Relaxed structures from a DFT study of the gas-phase reaction HfI4 + Si(OH)(NH2)3 → Hf(OSi(NH2)3)I3 + HI; second reactant: a molecular model of a silanol on nitride, surface modeled: silicon nitride

They can include metastable forms and fragments. Learned potentials proposed many of the starting structures.

A free molecule (6 H, 1 Hf, 3 I, 3 N, 1 O and 1 Si atoms, singlet), relaxed in ωB97X-D3(BJ):
15
pbc="F F F"
Hf 1.791 -0.904 0.663
I 2.093 0.028 3.186
I 3.202 0.062 -1.437
I 2.924 -3.326 0.917
N -1.036 0.379 -1.888
H -1.784 -0.063 -2.401
H -0.241 0.559 -2.485
Si -0.808 0.002 -0.251
N -2.274 0.057 0.58
H -2.477 -0.563 1.346
H -2.998 0.731 0.399
N 0.483 1.092 0.329
H 0.294 1.554 1.211
H 0.853 1.773 -0.322
O -0.022 -1.383 0.153

The reactants' complex (7 H, 1 Hf, 4 I, 3 N, 1 O and 1 Si atoms, singlet), relaxed in ωB97X-D3(BJ):
17
pbc="F F F"
Hf 1.871 -0.049 1.044
I 0.097 -0.395 3.152
I 2.783 0.082 -1.575
I 3.035 2.201 1.939
I 3.44 -2.108 1.716
N -1.041 0.496 -2.102
H -1.771 0.098 -2.671
H -0.228 0.764 -2.637
Si -0.876 0.133 -0.466
N 0.15 -1.247 -0.034
H -0.271 -1.911 0.606
H 0.533 -1.737 -0.837
N -2.384 -0.022 0.265
H -3.172 0.528 -0.041
H -2.448 -0.281 1.239
O 0.189 1.245 0.199
H 0.092 2.201 0.203
